Relaxed structures from a DFT study of an adlayer of CH3C on Al/Sc-terminated Al3Sc(111)

They can include metastable forms and reference structures, such as a clean host or a free molecule. Learned potentials proposed many of the starting structures, and made any amorphous part.

A slab (Al48C22H33Sc16), relaxed in rev-vdW-DF2 with the first 32 atoms held:
119
Lattice="11.5808 0 0 -5.7904 10.0292 0 0 0 25" pbc="T T F"
Sc 0 0 6
Al 2.895 0 6
Sc 5.79 0 6
Al 8.686 0 6
Al -1.448 2.507 6
Al 1.448 2.507 6
Al 4.343 2.507 6
Al 7.238 2.507 6
Sc -2.895 5.015 6
Al 0 5.015 6
Sc 2.895 5.015 6
Al 5.79 5.015 6
Al -4.343 7.522 6
Al -1.448 7.522 6
Al 1.448 7.522 6
Al 4.343 7.522 6
Al 1.448 0.836 8.364
Al 4.343 0.836 8.364
Al 7.238 0.836 8.364
Al 10.133 0.836 8.364
Sc 0 3.343 8.364
Al 2.895 3.343 8.364
Sc 5.79 3.343 8.364
Al 8.686 3.343 8.364
Al -1.448 5.85 8.364
Al 1.448 5.85 8.364
Al 4.343 5.85 8.364
Al 7.238 5.85 8.364
Sc -2.895 8.358 8.364
Al 0 8.358 8.364
Sc 2.895 8.358 8.364
Al 5.79 8.358 8.364
Al -1.408 4.179 10.643
Al 4.356 4.182 10.578
Al 4.316 9.15 10.587
Al -0.086 1.557 10.684
Sc 8.641 1.681 10.663
Al 2.92 6.659 10.724
Al 1.467 9.187 10.669
Al 5.756 1.645 10.806
Al 1.412 4.266 10.788
Al -2.895 6.71 10.759
Al -1.482 9.242 10.764
Sc 2.796 1.733 10.903
Al 7.261 4.227 10.907
Sc 5.778 6.661 10.946
Al -4.288 9.133 10.891
Sc -0.04 6.786 11.082
Al 0.821 2.565 12.859
Al 8.65 0.163 13.006
Sc -2.399 5.045 13.142
Al 2.074 7.284 13.128
Sc 5.437 9.502 13.14
Al 4.545 1.585 13.219
Al 9.878 2.345 13.19
Al 7.156 2.57 13.18
Sc 3.495 4.107 13.19
Al -1.841 7.823 13.234
Sc 0.346 9.412 13.308
C 2.611 2.061 13.394
Al 0.677 5.16 13.42
Al 2.344 0.081 13.529
C 0.085 7.155 13.491
Al 6.2 5.001 13.69
Al 4.301 6.762 14.009
C 3.352 8.585 14.014
C 5.444 3.137 14.105
C -0.464 3.662 14.066
C -1.577 9.746 14.122
C 2.485 5.643 14.302
C 8.42 1.619 14.398
C -2.96 6.677 14.368
Al 6.904 7.524 14.402
C -4.895 9.518 14.759
C 2.608 2.352 14.93
C 0.016 6.99 15.059
H 2.801 3.419 15.18
H -2.362 4.684 15.182
C 5.672 6.237 15.244
H 1.637 2.136 15.388
H 0.087 5.95 15.433
H 3.353 1.789 15.504
C -2.761 5.693 15.504
H -0.938 7.339 15.457
C -0.395 3.269 15.575
H 0.817 7.534 15.584
C 3.395 8.819 15.556
C -1.115 9.7 15.59
H -0.369 2.173 15.722
C 5.544 3.117 15.655
H -0.008 9.534 15.711
H 4.108 9.617 15.805
C 8.361 1.721 15.919
C 2.507 5.597 15.857
H 6.393 3.706 16.033
H 7.873 5.438 16.002
H 2.428 9.099 16.003
H 4.497 0.603 16.144
H 5.68 2.109 16.07
H 4.654 3.544 16.142
H 0.49 3.666 16.09
H 3.749 7.936 16.109
H -1.258 3.626 16.154
H 3.466 5.22 16.242
H -1.595 8.899 16.174
C -4.553 9.535 16.25
H 8.214 2.76 16.254
H 1.732 4.935 16.275
H -2.037 5.977 16.29
H 7.537 1.138 16.36
H 9.282 1.369 16.405
H 2.348 6.563 16.362
H 1.801 0.396 16.578
H -3.942 8.67 16.593
C 5.69 6.2 16.779
H -5.476 9.502 16.859
H 5.362 5.24 17.212
H 6.686 6.399 17.22
H 5.026 6.967 17.219

A slab (Al48C24H36Sc16), relaxed in rev-vdW-DF2 with the first 32 atoms held:
124
Lattice="11.5808 0 0 -5.7904 10.0292 0 0 0 25" pbc="T T F"
Sc 0 0 6
Al 2.895 0 6
Sc 5.79 0 6
Al 8.686 0 6
Al -1.448 2.507 6
Al 1.448 2.507 6
Al 4.343 2.507 6
Al 7.238 2.507 6
Sc -2.895 5.015 6
Al 0 5.015 6
Sc 2.895 5.015 6
Al 5.79 5.015 6
Al -4.343 7.522 6
Al -1.448 7.522 6
Al 1.448 7.522 6
Al 4.343 7.522 6
Al 1.448 0.836 8.364
Al 4.343 0.836 8.364
Al 7.238 0.836 8.364
Al 10.133 0.836 8.364
Sc 0 3.343 8.364
Al 2.895 3.343 8.364
Sc 5.79 3.343 8.364
Al 8.686 3.343 8.364
Al -1.448 5.85 8.364
Al 1.448 5.85 8.364
Al 4.343 5.85 8.364
Al 7.238 5.85 8.364
Sc -2.895 8.358 8.364
Al 0 8.358 8.364
Sc 2.895 8.358 8.364
Al 5.79 8.358 8.364
Al 7.21 4.222 10.518
Al 1.422 4.164 10.633
Al 2.846 6.661 10.649
Al -1.478 9.186 10.63
Al -1.441 4.224 10.736
Al 4.377 4.224 10.691
Al -4.352 9.199 10.706
Al 1.504 9.259 10.743
Al 0.053 1.722 10.761
Al 5.808 1.697 10.766
Al -2.921 6.698 10.821
Al 4.366 9.242 10.817
Sc 8.715 1.782 10.931
Sc 5.803 6.716 10.933
Sc 2.973 1.714 10.99
Sc -0.001 6.74 11.001
Al 3.781 6.731 13.011
Sc 7.892 4.237 13.139
Sc 4.6 0.038 13.243
Al 8.571 0.048 13.168
Al -0.959 1.952 13.227
Al 1.355 2.33 13.2
Al 4.279 3.433 13.199
Al -1.77 7.288 13.201
Al 1.201 8.258 13.215
Al -3.885 9.864 13.169
Al 6.696 1.845 13.288
Al -0.987 4.88 13.301
Sc 1.647 5.097 13.276
C 3.18 1.714 13.389
C 8.708 2.041 13.399
C 0.094 6.667 13.465
C 3.124 8.328 14.046
C 6.595 0.037 14.134
C 0.314 0.627 14.113
Sc 5.303 8.6 14.117
C 0.184 3.577 14.16
C 3.594 5.091 14.191
C 6.078 3.486 14.269
Al 5.547 5.47 14.34
C -2.531 5.604 14.348
Al -3.95 7.023 14.288
C -2.706 8.681 14.256
C 3.392 1.661 14.924
C 8.836 2.186 14.957
C 0.375 6.69 15.009
H 4.292 1.087 15.235
H 8.687 3.221 15.294
H 1.328 6.205 15.293
H 9.821 1.906 15.362
H 3.553 2.649 15.38
H 0.472 7.702 15.432
H 2.556 1.213 15.467
H 8.122 1.559 15.508
C 6.109 6.946 15.482
C 0.276 0.367 15.647
H -0.41 6.198 15.592
C 3.274 8.468 15.577
C 0.288 3.427 15.707
C 3.229 5.034 15.703
C 0.568 10.012 15.67
C 6.043 3.388 15.837
C -2.584 8.65 15.813
H 2.197 4.723 15.913
C -2.49 5.375 15.895
H 4.295 8.164 15.935
H 6.071 9.3 15.918
H -0.457 9.712 15.943
H 1.173 2.854 16.024
H 3.102 9.485 15.96
H 1.142 0.705 16.233
H 10.975 0.77 16.171
H 6.519 0.94 16.19
H 5.315 2.671 16.244
H -0.567 2.921 16.178
H 0.356 4.393 16.229
H -1.767 4.602 16.189
H 3.383 5.997 16.209
H 2.635 7.789 16.163
H -1.667 8.15 16.154
H 1.196 9.285 16.201
H 7.014 3.12 16.276
H 3.825 4.304 16.272
H 5.805 4.351 16.332
H 8.113 5.044 16.282
H -3.416 8.107 16.301
H -2.595 9.641 16.289
H -2.231 6.26 16.498
C 6.126 6.94 17.018
H 5.165 6.591 17.442
H 6.901 6.295 17.472
H 6.288 7.946 17.459

A slab (Al48C24H36Sc16), relaxed in rev-vdW-DF2 with the first 32 atoms held:
124
Lattice="11.5808 0 0 -5.7904 10.0292 0 0 0 25" pbc="T T F"
Sc 0 0 6
Al 2.895 0 6
Sc 5.79 0 6
Al 8.686 0 6
Al -1.448 2.507 6
Al 1.448 2.507 6
Al 4.343 2.507 6
Al 7.238 2.507 6
Sc -2.895 5.015 6
Al 0 5.015 6
Sc 2.895 5.015 6
Al 5.79 5.015 6
Al -4.343 7.522 6
Al -1.448 7.522 6
Al 1.448 7.522 6
Al 4.343 7.522 6
Al 1.448 0.836 8.364
Al 4.343 0.836 8.364
Al 7.238 0.836 8.364
Al 10.133 0.836 8.364
Sc 0 3.343 8.364
Al 2.895 3.343 8.364
Sc 5.79 3.343 8.364
Al 8.686 3.343 8.364
Al -1.448 5.85 8.364
Al 1.448 5.85 8.364
Al 4.343 5.85 8.364
Al 7.238 5.85 8.364
Sc -2.895 8.358 8.364
Al 0 8.358 8.364
Sc 2.895 8.358 8.364
Al 5.79 8.358 8.364
Al 1.462 4.155 10.516
Al 7.2 4.176 10.628
Al -4.393 9.181 10.644
Al 4.299 9.197 10.636
Al 0.046 1.704 10.698
Al 5.776 1.681 10.709
Al 2.922 6.683 10.745
Al 1.507 9.235 10.75
Al -1.427 4.203 10.756
Al 4.326 4.177 10.805
Al -2.824 6.724 10.755
Al -1.409 9.213 10.823
Sc 2.918 1.688 10.93
Sc 0.094 6.681 10.933
Sc 8.744 1.744 11.003
Sc 5.818 6.688 10.998
Al -3.878 9.964 13.009
Sc 1.807 4.743 13.137
Al 8.462 0.034 13.207
Al 6.571 1.76 13.167
Al -0.691 2.015 13.198
Sc 8.102 3.99 13.242
Al 5.401 4.88 13.2
Al -3.849 6.966 13.218
Al -1.485 7.426 13.166
Al 1.185 8.252 13.222
Al -0.866 4.903 13.285
Al 3.711 6.766 13.303
Sc 5.22 8.934 13.281
C 8.849 1.923 13.384
C 0.31 6.547 13.398
C 5.8 6.803 13.466
Sc 4.29 0.315 14.124
C -2.482 5.718 14.137
C -2.827 8.595 14.05
C 0.681 10.016 14.114
C 0.4 0.595 14.191
C 3.172 8.43 14.167
Al 1.704 2.096 14.342
Al 4.09 3.122 14.29
C 6.147 3.374 14.256
C 0.25 3.548 14.265
C 3.57 5.061 14.346
C 8.902 2.135 14.918
C 0.505 6.583 14.954
C 5.963 7.029 15.011
H 8.861 3.203 15.227
H 1.322 5.929 15.289
H 6.029 8.095 15.299
H 9.832 1.775 15.381
H 6.885 6.598 15.433
H 0.767 7.574 15.358
H 8.088 1.642 15.457
C 3.261 1.844 15.485
H -0.396 6.286 15.508
C 6.228 0.08 15.648
H 5.141 6.6 15.593
C -2.633 8.657 15.582
C 0.162 0.303 15.7
C -2.642 5.542 15.674
C 3.094 8.595 15.714
C 6.18 3.497 15.813
C 0.143 3.563 15.833
H 5.281 0.63 15.922
C 3.391 5.211 15.893
H 5.175 9.582 15.905
H -2.385 9.693 15.939
H 8.174 4.799 15.951
H -1.84 7.998 15.966
H 3.042 9.646 16.032
H 6.954 0.661 16.236
H -0.844 3.295 16.236
H 6.205 4.542 16.154
H -1.728 5.213 16.193
H 3.08 6.223 16.186
H -2.964 6.449 16.201
H 2.227 8.108 16.185
H 3.963 8.168 16.236
H -3.541 8.446 16.167
H 0.348 9.142 16.17
H -4.716 9.994 16.213
H -0.189 1.178 16.268
H 0.853 2.871 16.329
H 5.294 3.049 16.301
H 7.032 2.992 16.289
H 0.399 4.536 16.276
H 2.617 4.528 16.28
H 4.287 4.995 16.497
C 3.263 1.862 17.021
H 2.485 1.199 17.445
H 4.217 1.506 17.463
H 3.085 2.855 17.474

A slab (Al48C24H36Sc16), relaxed in rev-vdW-DF2 with the first 32 atoms held:
124
Lattice="11.5808 0 0 -5.7904 10.0292 0 0 0 25" pbc="T T F"
Sc 0 0 6
Al 2.895 0 6
Sc 5.79 0 6
Al 8.686 0 6
Al -1.448 2.507 6
Al 1.448 2.507 6
Al 4.343 2.507 6
Al 7.238 2.507 6
Sc -2.895 5.015 6
Al 0 5.015 6
Sc 2.895 5.015 6
Al 5.79 5.015 6
Al -4.343 7.522 6
Al -1.448 7.522 6
Al 1.448 7.522 6
Al 4.343 7.522 6
Al 1.448 0.836 8.364
Al 4.343 0.836 8.364
Al 7.238 0.836 8.364
Al 10.133 0.836 8.364
Sc 0 3.343 8.364
Al 2.895 3.343 8.364
Sc 5.79 3.343 8.364
Al 8.686 3.343 8.364
Al -1.448 5.85 8.364
Al 1.448 5.85 8.364
Al 4.343 5.85 8.364
Al 7.238 5.85 8.364
Sc -2.895 8.358 8.364
Al 0 8.358 8.364
Sc 2.895 8.358 8.364
Al 5.79 8.358 8.364
Al 7.217 4.18 10.639
Al -1.473 9.169 10.573
Sc 2.955 1.695 10.738
Al 5.784 1.665 10.708
Al 4.383 4.198 10.689
Al 2.826 6.683 10.68
Al 1.455 9.221 10.719
Al 4.294 9.216 10.656
Al 1.468 4.22 10.809
Al -2.85 6.647 10.799
Sc 5.809 6.75 10.815
Al -4.384 9.326 10.769
Sc 8.714 1.689 10.858
Al -1.446 4.159 10.855
Al 0.042 1.691 10.96
Sc -0.035 6.688 11.11
Al -3.991 7.797 12.795
Al 5.669 5.032 13.033
Al 3.875 6.783 13.008
Al 6.747 1.777 13.131
Al 1.614 2.707 13.051
Al 1.177 8.224 13.144
Al 4.255 3.082 13.2
Sc -1.309 9.851 13.235
Al 8.485 0.039 13.257
Sc 8.211 4.011 13.332
C 5.896 6.96 13.338
Al -0.814 4.751 13.444
Sc 5.195 9.046 13.366
C -0.004 6.722 13.603
Al -0.734 1.919 13.743
Sc 1.72 5.377 13.749
C 3.14 1.613 13.819
C 8.871 1.913 13.764
Al -1.943 6.947 13.791
Al 1.843 0.148 13.893
C 3.791 4.979 13.898
C 6.489 0.003 13.969
C 6.145 3.39 14.018
C 3.081 8.264 14.042
C 0.445 3.576 14.355
C -2.837 8.582 14.356
C -2.355 5.269 14.682
C 0.111 0.422 14.802
C 5.986 7.05 14.891
C 0.291 6.863 15.143
C 8.709 1.703 15.329
H 6.942 6.66 15.262
H 5.944 8.102 15.262
C 5.906 0.073 15.388
C 3.168 1.724 15.398
C 3.491 4.874 15.404
H 5.184 6.52 15.411
H -0.958 9.786 15.412
C 6.325 3.677 15.522
H 0.641 7.851 15.454
H 1.087 6.19 15.57
C 3.124 8.34 15.595
H 9.262 0.829 15.696
H 7.676 1.572 15.66
H 2.392 4.779 15.65
H 5.902 1.076 15.833
H 4.152 2.033 15.773
H 2.433 2.43 15.781
H 7.382 3.763 15.8
H 5.872 4.623 15.846
H -0.574 6.613 15.774
H 2.967 0.768 15.911
H 9.098 2.565 15.889
C 0.285 3.567 15.903
H 3.878 3.967 15.875
C -2.985 8.388 15.896
H 3.813 5.713 16.04
H 4.101 8.667 15.982
H 2.401 9.06 16.002
H 2.912 7.381 16.091
H 0.572 9.447 16.148
H 5.919 2.897 16.19
C -2.439 5.164 16.21
H -3.094 7.345 16.208
C 0.135 0.445 16.342
H -0.501 2.885 16.253
H -0.001 4.55 16.299
H -3.853 8.908 16.321
H -2.104 8.771 16.444
H 1.183 3.265 16.462
H -2.289 4.144 16.601
H 8.146 5.464 16.585
H 10.829 0.935 16.778
H 0.998 0.954 16.805
H -1.725 5.78 16.798
H 5.915 9.453 16.776

A slab (Al48C24H36Sc16), relaxed in rev-vdW-DF2 with the first 32 atoms held:
124
Lattice="11.5808 0 0 -5.7904 10.0292 0 0 0 25" pbc="T T F"
Sc 0 0 6
Al 2.895 0 6
Sc 5.79 0 6
Al 8.686 0 6
Al -1.448 2.507 6
Al 1.448 2.507 6
Al 4.343 2.507 6
Al 7.238 2.507 6
Sc -2.895 5.015 6
Al 0 5.015 6
Sc 2.895 5.015 6
Al 5.79 5.015 6
Al -4.343 7.522 6
Al -1.448 7.522 6
Al 1.448 7.522 6
Al 4.343 7.522 6
Al 1.448 0.836 8.364
Al 4.343 0.836 8.364
Al 7.238 0.836 8.364
Al 10.133 0.836 8.364
Sc 0 3.343 8.364
Al 2.895 3.343 8.364
Sc 5.79 3.343 8.364
Al 8.686 3.343 8.364
Al -1.448 5.85 8.364
Al 1.448 5.85 8.364
Al 4.343 5.85 8.364
Al 7.238 5.85 8.364
Sc -2.895 8.358 8.364
Al 0 8.358 8.364
Sc 2.895 8.358 8.364
Al 5.79 8.358 8.364
Al 5.799 1.694 10.638
Al -2.913 6.687 10.612
Al -0.005 1.651 10.662
Al 1.413 4.107 10.745
Al -1.472 4.166 10.676
Al 4.327 4.215 10.673
Sc -0.032 6.601 10.712
Al 2.878 6.675 10.665
Sc 2.891 1.606 10.842
Al 7.237 4.153 10.768
Sc 5.792 6.661 10.78
Al -4.393 9.138 10.832
Al -1.415 9.119 10.877
Al 1.37 9.166 10.891
Sc 8.688 1.583 11.015
Al 4.345 9.124 10.989
Al 1.432 7.391 12.957
Al -2.949 9.596 12.974
Al 1.56 2.65 13.131
Al 3.971 3.274 13.059
Al -1.773 3.403 13.127
Al 7.384 2.802 13.178
Sc 5.264 1.025 13.335
Al 0.622 4.871 13.267
Al 6.487 5.049 13.318
Sc 3.742 5.953 13.308
Sc -2.397 6.33 13.344
Sc 10.968 0.933 13.394
C 3.095 1.457 13.5
C 8.797 1.458 13.503
Al 4.615 8.355 13.735
Al 2.02 9.762 13.671
C 2.504 4.35 13.934
C -0.18 6.552 13.871
C 5.676 3.221 14.021
C 8.364 4.453 13.98
C -0.112 3.065 14.083
Al -0.79 8.408 14.063
C 5.73 6.647 14.183
C 2.806 7.927 14.235
Al -4.59 8.152 14.288
C -2.693 8.225 14.584
C 0.328 9.827 14.829
C 5.759 9.539 14.897
C 9.04 1.481 15.045
C 2.846 1.357 15.054
H 2.027 0.658 15.272
H 10.091 1.264 15.328
C 2.987 4.639 15.36
H 3.777 5.44 15.388
C -0.065 6.371 15.442
H 2.571 2.31 15.519
H 8.801 2.44 15.527
C 8.491 4.851 15.461
H 8.475 0.714 15.608
H 3.732 0.983 15.59
C 5.779 2.989 15.552
C 0.056 3.06 15.625
H -2.809 5.927 15.585
H -0.715 5.569 15.81
H 0.95 6.148 15.779
C 5.818 6.558 15.768
C 2.691 7.919 15.783
H 5.145 2.168 15.902
H 6.796 2.733 15.886
H 3.494 3.807 15.865
H 0.274 2.059 16.022
H 0.883 3.693 15.967
H -2.328 4.298 16.029
H 7.56 4.763 16.033
H -0.362 7.269 16.021
H 2.229 5.011 16.063
H 5.791 5.524 16.127
H 1.674 8.114 16.119
C -2.689 8.485 16.13
H -0.837 3.402 16.167
H 5.468 3.853 16.155
H 6.742 6.972 16.228
H 3.323 8.695 16.244
H 2.994 6.975 16.255
H 4.992 7.085 16.258
C 5.651 9.719 16.424
C 0.359 9.942 16.366
H -3.612 8.941 16.521
H -1.883 9.151 16.461
H -2.555 7.537 16.685
H 10.52 0.201 16.759
H 0.682 0.323 16.816
H 7.068 0.391 16.75
H 5.327 0.54 16.763
H 0.279 8.994 16.929
H 5.697 8.791 17.024
